Relaxed structures: F-43m GaP(100) on P212121 As2O5(100)

10 cells of GaP(100) on 2 of As2O5(100), with [02-1] along [011]; the film is strained by +0.7% and −1.3% in the plane and +0.4% along its normal. The learned potential PET-MAD placed the film on the substrate, for up to three pairs of terminations. DFT then relaxed up to 6 Å on each side of the interface, with the rest of the substrate held and the rest of the film rigid, and the same atoms of each slab alone.

The strained slab of F-43m GaP(100) alone (70 Ga and 70 P atoms), relaxed in r2SCAN+rVV10:
140
Lattice="8.477 8.6553 0 -8.477 8.6553 0 0 0 30.24" pbc="T T F"
Ga -0.197 1.562 6.641
Ga 1.496 6.756 6.642
Ga -3.589 8.486 6.641
Ga 3.193 11.948 6.642
Ga -1.894 13.679 6.641
P 1.739 2.543 6.841
P -3.348 4.274 6.842
P -0.44 5.775 6.843
P -5.525 7.506 6.842
P 3.432 7.737 6.842
P 6.344 9.237 6.842
P -1.653 9.468 6.842
P 1.256 10.968 6.843
P -3.831 12.699 6.841
P 0.041 14.661 6.841
Ga 0.65 4.158 8.284
Ga -4.437 5.89 8.285
Ga 4.039 5.89 8.293
Ga -1.047 7.621 8.293
Ga 7.431 7.621 8.285
Ga -6.132 9.352 8.293
Ga 2.344 9.352 8.285
Ga -2.742 11.084 8.284
Ga 5.736 11.083 8.293
Ga 0.648 12.815 8.293
P -1.043 3.292 9.678
P 2.341 5.025 9.678
P -2.744 6.757 9.679
P 5.738 6.754 9.678
P -7.83 8.488 9.678
P 0.651 8.485 9.679
P -4.434 10.216 9.678
P 4.037 10.218 9.678
P -1.05 11.949 9.678
P 2.347 13.678 9.678
Ga -0.199 1.562 11.032
Ga 3.192 3.293 11.029
Ga -1.894 5.024 11.029
Ga 1.497 6.755 11.032
Ga -3.59 8.486 11.032
Ga 4.888 8.486 11.029
Ga -0.199 10.217 11.029
Ga 3.192 11.948 11.032
Ga -1.894 13.68 11.032
Ga 1.497 15.41 11.029
P 1.497 2.427 12.402
P -3.589 4.158 12.402
P -0.198 5.889 12.402
P -5.285 7.62 12.402
P 3.192 7.62 12.402
P -1.894 9.351 12.402
P 6.583 9.351 12.402
P 1.497 11.082 12.402
P -3.589 12.813 12.402
P -0.198 14.545 12.402
Ga 0.649 4.158 13.758
Ga -4.437 5.889 13.758
Ga 4.04 5.889 13.758
Ga -1.046 7.62 13.758
Ga 7.431 7.62 13.758
Ga -6.133 9.351 13.758
Ga 2.344 9.351 13.758
Ga -2.742 11.082 13.758
Ga 5.735 11.082 13.758
Ga 0.649 12.813 13.758
P -1.046 3.293 15.13
P 2.345 5.024 15.13
P -2.742 6.755 15.13
P 5.735 6.755 15.13
P -7.828 8.486 15.13
P 0.649 8.486 15.13
P -4.437 10.217 15.13
P 4.04 10.217 15.13
P -1.046 11.948 15.13
P 2.345 13.679 15.13
Ga -0.199 1.561 16.485
Ga 3.192 3.292 16.485
Ga -1.894 5.023 16.485
Ga 1.497 6.754 16.485
Ga -3.589 8.485 16.485
Ga 4.888 8.485 16.485
Ga -0.199 10.216 16.485
Ga 3.192 11.947 16.485
Ga -1.894 13.679 16.485
Ga 1.497 15.41 16.485
P 1.497 2.427 17.857
P -3.589 4.158 17.857
P -0.198 5.889 17.857
P -5.285 7.62 17.857
P 3.192 7.62 17.857
P -1.894 9.351 17.857
P 6.583 9.351 17.857
P 1.497 11.082 17.857
P -3.589 12.813 17.857
P -0.198 14.545 17.857
Ga 0.65 4.158 19.213
Ga -4.436 5.889 19.213
Ga 4.042 5.89 19.206
Ga -1.044 7.621 19.206
Ga 7.432 7.62 19.213
Ga -6.131 9.352 19.206
Ga 2.346 9.351 19.213
Ga -2.741 11.082 19.213
Ga 5.737 11.084 19.206
Ga 0.651 12.815 19.206
P -1.05 3.293 20.574
P 2.35 5.024 20.574
P -2.736 6.755 20.574
P 5.731 6.755 20.574
P -7.823 8.486 20.574
P 0.645 8.486 20.574
P -4.441 10.217 20.574
P 4.045 10.217 20.574
P -1.041 11.948 20.574
P 2.34 13.679 20.574
Ga -0.201 1.56 21.95
Ga 3.19 3.291 21.957
Ga -1.897 5.022 21.957
Ga 1.494 6.753 21.95
Ga -3.592 8.484 21.95
Ga 4.885 8.484 21.957
Ga -0.201 10.215 21.957
Ga 3.19 11.946 21.95
Ga -1.896 13.677 21.95
Ga 1.494 15.409 21.957
P 1.38 2.647 23.414
P -3.706 4.378 23.414
P -0.087 5.667 23.413
P -5.173 7.398 23.413
P 3.075 7.84 23.414
P 6.694 9.13 23.413
P -2.011 9.571 23.414
P 1.608 10.861 23.413
P -3.478 12.592 23.413
P -0.315 14.764 23.414
Ga 4.034 5.887 23.538
Ga -1.052 7.618 23.538
Ga -6.138 9.349 23.538
Ga 5.729 11.08 23.538
Ga 0.643 12.811 23.538

The interface (64 As, 70 Ga, 160 O and 70 P atoms), relaxed in r2SCAN+rVV10:
364
Lattice="8.477 8.6553 0 -8.477 8.6553 0 0 0 51.2" pbc="T T F"
O -1.042 2.002 6.579
O -1.042 10.658 6.579
As -5.643 9.401 6.774
As 2.834 9.401 6.774
O 1.712 1.996 7.377
O 1.712 10.651 7.377
O -4.175 10.055 7.611
O 4.302 10.055 7.611
As 0.009 1.765 7.762
As 0.009 10.421 7.762
O -6.032 8.08 7.918
O 2.445 8.08 7.918
O 0.004 0.091 8.271
O 0.004 8.746 8.271
O -2.105 4.115 8.736
O -2.105 12.77 8.736
O -3.538 3.959 8.761
O -3.538 12.614 8.761
O -3.441 6.598 8.86
O 5.036 6.598 8.86
O 0.029 2.788 9.147
As -3.872 10.896 9.057
As 4.605 10.896 9.057
O 0.029 11.443 9.147
As -7.207 7.916 9.234
As 1.27 7.916 9.234
O -2.379 10.422 9.668
O 6.098 10.422 9.668
O -0.157 7.013 9.834
O -0.157 15.668 9.834
O -6.195 6.561 9.851
O 2.282 6.561 9.851
As -4.449 6.773 10.091
As 4.028 6.773 10.091
O -5.192 10.881 10.101
O 3.285 10.881 10.101
As -1.368 3.267 10.222
As -1.368 11.922 10.222
O -6.995 9.122 10.424
O 1.482 9.122 10.424
O -4.384 8.481 10.492
O 4.093 8.481 10.492
O -0.095 4.468 10.856
O -0.095 13.123 10.856
O -2.675 3.841 11.311
As -0.272 6.095 11.279
O -2.674 12.496 11.311
As -0.272 14.751 11.279
O -0.858 2.04 11.437
As -5.504 9.523 11.392
As 2.973 9.523 11.392
O -0.858 10.696 11.437
O -4.373 5.807 11.519
O 4.104 5.807 11.519
O -1.882 6.437 11.693
O -1.882 15.093 11.693
O 1.949 2.167 12.19
O 1.949 10.822 12.19
O -4.035 10.099 12.295
O 4.442 10.099 12.295
O 0.915 6.415 12.416
O 0.916 15.071 12.416
As -2.956 5.169 12.502
As -2.956 13.825 12.502
As 0.323 1.861 12.6
As 0.323 10.516 12.6
O -5.802 8.29 12.658
O 2.675 8.29 12.658
O 0.039 0.206 12.859
O 0.039 8.861 12.859
O -4.2 12.777 13.342
O 4.277 12.777 13.342
O -1.555 4.696 13.551
As -3.958 11.111 13.641
As 4.519 11.111 13.641
O -1.555 13.351 13.551
O -3.315 6.545 13.727
O 5.162 6.545 13.727
As -7.186 7.803 13.669
As 1.29 7.803 13.669
O 0.182 2.88 13.911
O 0.183 11.535 13.911
O -2.326 10.832 14.061
O 6.151 10.832 14.061
O -6.151 6.505 14.458
O 2.326 6.505 14.458
O -0.182 7.207 14.608
O -0.182 15.863 14.608
As -1.29 3.476 14.849
O -5.162 10.872 14.791
O 3.315 10.872 14.791
As -1.291 12.131 14.849
As -4.519 6.784 14.878
As 3.958 6.784 14.878
O -6.922 9.024 14.967
O 1.555 9.024 14.967
O -4.277 8.449 15.176
O 4.2 8.449 15.176
O -0.039 4.534 15.66
O -0.039 13.189 15.66
O -2.683 3.959 15.869
O -2.683 12.614 15.869
O -0.924 2.111 16.045
As -0.28 6.199 15.959
As -5.529 9.507 15.987
As 2.948 9.507 15.987
O -0.924 10.766 16.045
As -0.28 14.855 15.959
O -4.421 5.776 16.229
O 4.056 5.776 16.229
O -1.912 6.478 16.378
O -1.912 15.134 16.378
O 1.912 2.151 16.775
O 1.912 10.806 16.775
O -4.056 10.103 16.925
O 4.421 10.103 16.925
O 0.924 6.438 17.109
O 0.924 15.094 17.109
As 0.28 1.872 17.195
As -2.948 5.18 17.167
As 0.28 10.527 17.195
As -2.948 13.835 17.167
O -5.794 8.287 17.285
O 2.683 8.287 17.285
O 0.039 0.206 17.494
O 0.039 8.861 17.494
O -4.2 12.777 17.977
O 4.277 12.777 17.977
O -1.555 4.696 18.186
O -1.555 13.351 18.186
As -7.186 7.803 18.305
As 1.29 7.803 18.305
As -3.958 11.111 18.276
As 4.519 11.111 18.276
O -3.315 6.545 18.362
O 5.162 6.545 18.362
O 0.182 2.88 18.546
O 0.183 11.535 18.546
O -2.326 10.832 18.696
O 6.151 10.832 18.696
O -6.151 6.505 19.093
O 2.326 6.505 19.093
O -0.182 7.207 19.243
O -0.182 15.863 19.243
O -5.162 10.872 19.427
O 3.315 10.872 19.427
As -1.29 3.476 19.484
As -4.519 6.784 19.513
As 3.958 6.784 19.513
As -1.291 12.131 19.484
O -6.922 9.024 19.603
O 1.555 9.024 19.603
O -4.277 8.449 19.811
O 4.2 8.449 19.811
O -0.057 4.523 20.306
O -0.074 13.209 20.305
O -2.654 3.932 20.535
O -2.679 12.625 20.505
As -0.287 6.192 20.578
As -5.527 9.482 20.629
As 2.968 9.495 20.649
As -0.309 14.874 20.598
O -0.887 2.096 20.653
O -0.909 10.797 20.717
O -4.44 5.734 20.816
O 4.025 5.769 20.856
O -1.908 6.448 21.025
O -1.942 15.146 21.046
O 1.921 2.116 21.425
O 1.898 10.784 21.438
O -4.077 10.051 21.594
O 4.376 10.129 21.582
O 0.978 6.376 21.656
O 0.91 15.08 21.722
As 0.294 1.794 21.781
As -3.002 5.158 21.792
As 0.293 10.412 21.807
As -3.017 13.843 21.785
O -5.802 8.247 21.91
O 2.706 8.218 21.888
O 0.069 8.772 22.042
O 0.034 0.161 22.075
O -4.208 12.682 22.558
O 4.288 12.75 22.613
O -1.586 13.418 22.834
O -3.397 6.62 22.914
As 1.336 7.699 22.902
As -3.91 11.044 22.939
O -1.656 4.793 22.981
As -7.193 7.787 22.958
O 6.25 10.905 23.043
As 4.513 11.055 23.02
O 5.043 6.45 23.103
O -2.219 10.853 23.103
O 0.252 2.757 23.199
O 0.21 11.276 23.311
O 2.324 6.234 23.642
O -6.145 6.409 23.679
O -0.246 7.109 23.701
O -0.233 15.836 23.815
As -1.194 3.414 23.937
As -1.184 12.145 23.9
As -4.533 6.625 24.147
O 1.617 8.818 24.191
O -6.931 8.969 24.211
As 3.876 6.248 24.334
O -4.747 10.746 24.34
O 3.703 10.708 24.363
O 0.05 13.197 24.729
O -0.003 4.553 24.824
O 4.159 4.737 25.122
As -0.208 6.206 25.111
O -4.316 7.981 25.107
O -4.192 5.247 25.153
As -0.267 14.836 25.16
Ga -5.566 9.373 25.349
O -1.714 2.779 25.409
O 3.915 7.551 25.437
O -2.056 11.802 25.35
O -1.846 6.526 25.666
O -1.869 14.897 25.687
Ga 2.11 8.3 25.873
O 1.039 6.7 26.098
O 1.037 15.25 26.155
As -2.991 5.376 26.494
As -3.086 12.841 26.456
Ga -1.485 3.201 27.24
Ga 5.666 7.087 27.248
Ga 1.801 13.971 27.292
P -5.67 9.942 27.769
P 0.415 4.335 27.87
P 3.759 6.013 28.027
P -0.639 8.152 27.975
P -3.676 10.973 28.007
P 0.053 12.82 28.049
P -4.621 6.025 28.127
P 7.478 8.123 28.086
P 1.431 9.088 28.066
P 5.073 10.977 28.08
Ga 1.175 2.729 29.332
Ga -0.395 6.093 29.292
Ga -5.423 8 29.279
Ga -2.019 9.48 29.324
Ga 2.881 7.688 29.432
Ga 1.144 11.221 29.352
Ga -0.488 14.802 29.359
Ga -3.828 4.143 29.49
Ga 6.263 9.527 29.496
Ga -3.944 12.986 29.476
P -2.132 5.221 30.71
P -3.75 8.681 30.734
P 1.315 15.649 30.653
P -0.437 1.739 30.764
P 2.868 3.441 30.811
P 1.215 6.851 30.825
P 4.557 8.627 30.803
P -0.489 10.419 30.816
P 2.854 12.067 30.763
P -2.146 13.835 30.756
Ga -1.292 3.483 32.097
Ga -2.996 6.893 32.109
Ga 5.454 6.905 32.116
Ga 0.378 8.637 32.114
Ga -8.081 8.658 32.098
Ga -4.691 10.372 32.117
Ga 3.761 10.375 32.133
Ga -1.313 12.147 32.143
Ga 2.072 13.87 32.082
Ga 2.072 5.177 32.167
P 0.381 4.325 33.492
P -4.705 6.056 33.492
P 3.772 6.056 33.492
P -1.314 7.787 33.492
P 7.163 7.787 33.492
P -6.4 9.518 33.492
P 2.077 9.518 33.492
P -3.009 11.249 33.492
P 5.468 11.249 33.492
P 0.381 12.98 33.492
Ga 1.229 2.593 34.847
Ga -3.857 4.324 34.847
Ga -0.467 6.055 34.847
Ga -5.553 7.787 34.847
Ga 2.924 7.787 34.847
Ga -2.162 9.518 34.847
Ga 6.315 9.518 34.847
Ga 1.229 11.249 34.847
Ga -3.857 12.98 34.847
Ga -0.467 14.711 34.847
P -0.466 1.728 36.219
P 2.924 3.459 36.219
P -2.162 5.19 36.219
P 1.229 6.921 36.219
P -3.857 8.652 36.219
P 4.62 8.652 36.219
P -0.466 10.384 36.219
P 2.924 12.115 36.219
P -2.162 13.846 36.219
P 1.229 15.577 36.219
Ga -1.314 3.459 37.574
Ga 2.077 5.19 37.574
Ga -3.01 6.921 37.574
Ga 5.467 6.921 37.574
Ga -8.096 8.652 37.574
Ga 0.381 8.652 37.574
Ga -4.705 10.383 37.574
Ga 3.772 10.383 37.574
Ga -1.314 12.114 37.574
Ga 2.076 13.845 37.574
P 0.381 4.325 38.946
P -4.705 6.056 38.946
P 3.772 6.056 38.946
P -1.314 7.787 38.946
P 7.163 7.787 38.946
P -6.4 9.518 38.946
P 2.077 9.518 38.946
P -3.009 11.249 38.946
P 5.468 11.249 38.946
P 0.381 12.98 38.946
Ga 1.231 2.595 40.296
Ga -3.855 4.326 40.296
Ga -0.465 6.056 40.303
Ga -5.552 7.787 40.303
Ga 2.926 7.788 40.296
Ga -2.16 9.519 40.296
Ga 6.316 9.518 40.303
Ga 1.23 11.249 40.303
Ga -3.856 12.98 40.303
Ga -0.465 14.712 40.296
P -0.461 1.728 41.663
P 2.92 3.459 41.663
P -2.166 5.191 41.663
P 1.234 6.921 41.663
P -3.852 8.652 41.663
P 4.616 8.653 41.663
P -0.471 10.384 41.663
P 2.93 12.115 41.663
P -2.156 13.846 41.663
P 1.225 15.577 41.663
Ga -1.317 3.458 43.04
Ga 2.074 5.189 43.047
Ga -3.012 6.92 43.047
Ga 5.465 6.92 43.04
Ga -8.098 8.651 43.047
Ga 0.379 8.651 43.04
Ga -4.707 10.382 43.04
Ga 3.769 10.382 43.047
Ga -1.317 12.113 43.047
Ga 2.074 13.844 43.04
P 0.264 4.545 44.503
P 3.883 5.834 44.502
P -4.822 6.276 44.503
P -1.203 7.565 44.502
P 7.046 8.007 44.503
P -6.289 9.296 44.502
P 1.96 9.738 44.503
P 5.579 11.027 44.502
P -3.126 11.469 44.503
P 0.493 12.758 44.502
Ga 1.223 2.592 44.627
Ga -3.863 4.323 44.627
Ga 2.918 7.785 44.627
Ga -2.168 9.516 44.627
Ga -0.472 14.709 44.627

The interface (64 As, 70 Ga, 160 O and 70 P atoms), relaxed in r2SCAN+rVV10:
364
Lattice="8.477 8.6553 0 -8.477 8.6553 0 0 0 53.76" pbc="T T F"
O -1.017 2.212 7.404
O -1.017 10.867 7.404
O -6.885 9.891 8.299
O 1.593 9.891 8.299
O -4.126 9.823 8.35
O 4.351 9.823 8.35
O -6.589 8.498 8.499
O 1.888 8.498 8.499
As -0.155 1.661 8.638
As -0.155 10.317 8.638
As -2.916 5.019 8.671
As -2.916 13.674 8.671
O -4.193 12.564 9.267
O 4.284 12.564 9.267
O -0.463 8.764 9.364
O 8.014 8.764 9.364
O -3.506 6.494 9.625
O 4.971 6.494 9.625
As -4.002 10.846 9.576
As 4.475 10.846 9.576
O -1.595 4.634 9.746
O -1.595 13.29 9.746
O 0.086 2.736 9.971
As -7.449 7.979 9.998
As 1.028 7.979 9.998
O 0.086 11.391 9.971
O -2.397 10.742 10.237
O 6.08 10.742 10.237
O -6.197 6.628 10.252
O 2.28 6.628 10.252
O -0.153 6.819 10.583
O -0.153 15.474 10.583
As -4.595 6.777 10.873
As 3.882 6.777 10.873
O -5.177 10.807 10.858
O 3.3 10.807 10.858
As -1.333 3.337 10.961
As -1.333 11.992 10.961
O -4.367 8.427 11.221
O 4.11 8.427 11.221
O -7.048 9.053 11.242
O 1.429 9.053 11.242
O -0.047 4.377 11.837
O -0.047 13.032 11.837
O -2.7 3.91 12.006
O -2.701 12.565 12.006
As -0.275 6.02 12.089
As -5.506 9.556 12.111
As 2.971 9.556 12.111
As -0.275 14.675 12.089
O -0.953 2.022 12.188
O -4.457 5.786 12.231
O 4.021 5.786 12.231
O -0.953 10.678 12.188
O -1.886 6.431 12.446
O -1.885 15.087 12.446
O 1.916 2.174 12.916
O 1.916 10.83 12.916
O -4.03 10.095 13.029
O 4.447 10.095 13.029
O 0.958 6.446 13.133
O 0.958 15.101 13.133
As -2.955 5.154 13.245
As -2.955 13.81 13.245
As 0.282 1.867 13.308
As 0.282 10.522 13.308
O -5.79 8.304 13.385
O 2.687 8.304 13.385
O 0.039 0.206 13.587
O 0.039 8.861 13.587
O -4.2 12.777 14.071
O 4.277 12.777 14.071
O -1.555 4.696 14.28
O -1.555 13.351 14.28
As -7.186 7.803 14.398
As 1.29 7.803 14.398
As -3.958 11.111 14.37
As 4.519 11.111 14.37
O -3.315 6.545 14.456
O 5.162 6.545 14.456
O 0.182 2.88 14.639
O 0.183 11.535 14.639
O -2.326 10.832 14.789
O 6.151 10.832 14.789
O -6.151 6.505 15.186
O 2.326 6.505 15.186
O -0.182 7.207 15.336
O -0.182 15.863 15.336
O -5.162 10.872 15.52
O 3.315 10.872 15.52
As -1.29 3.476 15.578
As -4.519 6.784 15.606
As 3.958 6.784 15.606
As -1.291 12.131 15.578
O -6.922 9.024 15.696
O 1.555 9.024 15.696
O -4.277 8.449 15.905
O 4.2 8.449 15.905
O -0.039 4.534 16.388
O -0.039 13.189 16.388
O -2.683 3.959 16.597
O -2.683 12.614 16.597
As -0.28 6.199 16.687
As -5.529 9.507 16.716
As 2.948 9.507 16.716
As -0.28 14.855 16.687
O -0.924 2.111 16.773
O -0.924 10.766 16.773
O -4.421 5.776 16.957
O 4.056 5.776 16.957
O -1.912 6.478 17.107
O -1.912 15.134 17.107
O 1.912 2.151 17.504
O 1.912 10.806 17.504
O -4.056 10.103 17.654
O 4.421 10.103 17.654
O 0.924 6.438 17.838
O 0.924 15.094 17.838
As 0.28 1.872 17.924
As -2.948 5.18 17.895
As 0.28 10.527 17.924
As -2.948 13.835 17.895
O -5.794 8.287 18.014
O 2.683 8.287 18.014
O 0.039 0.206 18.223
O 0.039 8.861 18.223
O -4.2 12.777 18.706
O 4.277 12.777 18.706
O -1.555 4.696 18.915
O -1.555 13.351 18.915
As -7.186 7.803 19.033
As 1.29 7.803 19.033
As -3.958 11.111 19.005
As 4.519 11.111 19.005
O -3.315 6.545 19.091
O 5.162 6.545 19.091
O 0.182 2.88 19.275
O 0.183 11.535 19.275
O -2.326 10.832 19.425
O 6.151 10.832 19.425
O -6.151 6.505 19.822
O 2.326 6.505 19.822
O -0.182 7.207 19.971
O -0.182 15.863 19.971
As -1.29 3.476 20.213
As -4.519 6.784 20.241
As 3.958 6.784 20.241
O -5.162 10.872 20.155
O 3.315 10.872 20.155
As -1.291 12.131 20.213
O -6.922 9.024 20.331
O 1.555 9.024 20.331
O -4.277 8.449 20.54
O 4.2 8.449 20.54
O -0.052 4.557 21.008
O -0.031 13.162 21.013
O -2.698 4.023 21.193
O -2.688 12.59 21.222
As -0.284 6.213 21.331
As -5.534 9.498 21.334
As 2.937 9.508 21.344
As -0.253 14.824 21.284
O -0.966 2.161 21.459
O -0.937 10.775 21.495
O 4.081 5.795 21.598
O -4.392 5.884 21.673
O -1.873 15.074 21.707
O -1.887 6.511 21.851
O 1.887 2.131 22.15
O 1.85 10.775 22.184
O -4.094 10.101 22.333
O 4.389 10.114 22.319
O 0.966 15.005 22.422
As 0.265 1.794 22.527
O 0.942 6.411 22.454
O -5.813 8.225 22.548
As -2.926 13.806 22.493
As -2.94 5.173 22.557
O 2.698 8.283 22.609
As 0.245 10.416 22.62
O 0.041 0.121 22.652
O 0.018 8.751 22.882
O 4.301 12.747 23.335
O -4.155 12.775 23.339
O -1.505 4.575 23.473
O -1.507 13.258 23.521
As -7.203 7.756 23.554
O 5.343 6.431 23.73
As 1.358 7.75 23.67
As -3.926 11.12 23.652
As 4.477 11.091 23.68
O 0.111 2.602 24.009
O -3.261 6.309 24.051
O -2.341 10.832 24.141
O 0.146 11.223 24.143
O 2.538 6.501 24.282
O 6.028 10.762 24.272
O -0.287 15.888 24.425
O -6.13 6.529 24.45
O -6.979 9.095 24.735
As -1.245 3.451 24.809
As 4.129 6.817 24.808
O 0.095 7.011 24.775
O -4.374 8.587 24.82
As -1.184 12.176 24.843
O 1.59 9.012 24.916
O -5.088 11.038 24.903
O 3.285 11.011 24.857
As -4.528 6.881 25.011
O 4.557 8.276 25.37
O 0.247 13.35 25.361
O 0.886 4.396 25.704
As -5.602 9.538 25.75
As -0.158 14.931 25.818
O 4.075 5.544 26.036
As 0.504 5.95 26.05
As 2.747 9.72 26.073
O -1.879 12.121 26.36
O -4.502 6.568 26.656
O 0.95 15.895 26.742
O -1.471 14.857 26.868
O -0.863 6.098 27.014
O 1.883 6.679 26.964
P -2.211 8.952 26.996
P 1.222 11.171 27.047
O 4.449 12.544 27.196
P 3.247 5.862 27.4
P 0.008 17.107 27.717
Ga 6.213 9.577 27.922
P -2.838 3.318 28.083
Ga -3.784 7.785 28.141
Ga -2.392 10.912 28.057
Ga 2.756 12.452 28.269
Ga 2.461 3.723 28.487
Ga 4.474 7.796 28.456
Ga -1.172 5.19 28.623
Ga -7.063 10.036 28.623
Ga 0.94 9.652 28.729
Ga -0.715 15.07 28.7
P -5.569 8.501 29.637
P -3.998 11.908 29.631
P 1.059 13.741 29.578
P -0.756 1.502 29.826
P 0.876 4.901 29.785
P -2.518 6.653 29.812
P 2.616 8.435 29.793
P -0.865 10.349 29.891
P 4.375 11.892 29.924
P 5.934 6.752 30.001
Ga -6.569 6.798 30.998
Ga 1.758 6.668 31.116
Ga -1.582 8.441 31.116
Ga -4.796 10.179 31.077
Ga 0.183 12.047 31.119
Ga 0.114 3.224 31.213
Ga 6.976 8.457 31.245
Ga 3.541 10.087 31.206
Ga -3.277 13.554 31.164
Ga -3.312 5.023 31.264
P 1.895 2.36 32.486
P 3.498 5.837 32.5
P -5.014 5.891 32.547
P 0.119 7.593 32.507
P 1.849 11.075 32.505
P -1.541 12.796 32.537
P 0.219 16.212 32.513
P -1.569 4.125 32.562
P -3.222 9.305 32.553
P 5.249 9.301 32.573
Ga 2.687 4.123 33.881
Ga -0.703 5.855 33.881
Ga -4.094 7.586 33.881
Ga 4.383 7.586 33.881
Ga -7.485 9.317 33.881
Ga 0.992 9.317 33.881
Ga -2.399 11.048 33.881
Ga 6.078 11.048 33.881
Ga 2.687 12.779 33.881
Ga -0.703 14.51 33.881
P -0.704 1.527 35.253
P 0.992 4.989 35.253
P -2.399 6.721 35.253
P 6.078 6.721 35.253
P -5.79 8.452 35.253
P 2.687 8.452 35.253
P -0.704 10.183 35.253
P -4.094 11.914 35.253
P 4.383 11.914 35.253
P 0.992 13.645 35.253
Ga 0.144 3.258 36.608
Ga -3.247 4.989 36.608
Ga 1.84 6.72 36.608
Ga -1.551 8.451 36.608
Ga 6.926 8.451 36.608
Ga -4.942 10.182 36.608
Ga 3.535 10.182 36.608
Ga 0.144 11.913 36.608
Ga -3.247 13.644 36.608
Ga 1.84 15.376 36.608
P 1.839 2.393 37.98
P -1.551 4.124 37.98
P -4.942 5.855 37.98
P 3.535 5.855 37.98
P 0.144 7.586 37.98
P -3.247 9.317 37.98
P 5.23 9.317 37.98
P 1.839 11.048 37.98
P -1.551 12.779 37.98
P 0.144 16.241 37.98
Ga 2.687 4.123 39.336
Ga -0.703 5.855 39.336
Ga -4.094 7.586 39.336
Ga 4.383 7.586 39.336
Ga -7.485 9.317 39.336
Ga 0.992 9.317 39.336
Ga -2.399 11.048 39.336
Ga 6.078 11.048 39.336
Ga 2.687 12.779 39.336
Ga -0.703 14.51 39.336
P -0.703 1.525 40.687
P 0.992 4.987 40.716
P -2.398 6.718 40.687
P 6.078 6.718 40.716
P -5.79 8.45 40.716
P 2.688 8.449 40.687
P -0.704 10.181 40.716
P -4.094 11.911 40.687
P 4.383 11.912 40.716
P 0.992 13.643 40.687
Ga 0.138 3.23 42.054
Ga -3.235 5.011 42.054
Ga 1.851 6.742 42.054
Ga -1.557 8.423 42.054
Ga 6.937 8.473 42.054
Ga -4.931 10.204 42.054
Ga 3.529 10.154 42.054
Ga 0.156 11.935 42.054
Ga -3.253 13.616 42.054
Ga 1.833 15.347 42.054
P -1.547 4.121 43.438
P 3.539 5.852 43.438
P -3.243 9.314 43.438
P 1.844 11.045 43.438
P 0.148 16.238 43.438
P 1.845 2.393 43.453
P -4.937 5.856 43.453
P 0.149 7.587 43.453
P 5.236 9.318 43.453
P -1.546 12.78 43.453
Ga 2.288 4.327 44.733
Ga -0.298 5.649 44.722
Ga 4.789 7.38 44.722
Ga -4.494 7.789 44.733
Ga -7.079 9.111 44.722
Ga 0.592 9.52 44.733
Ga -1.993 10.842 44.722
Ga 5.678 11.251 44.733
Ga 3.093 12.573 44.722
Ga -1.103 14.713 44.733
P 0.986 4.985 46.425
P 6.072 6.716 46.425
P -5.795 8.447 46.425
P -0.709 10.178 46.425
P 4.377 11.909 46.425
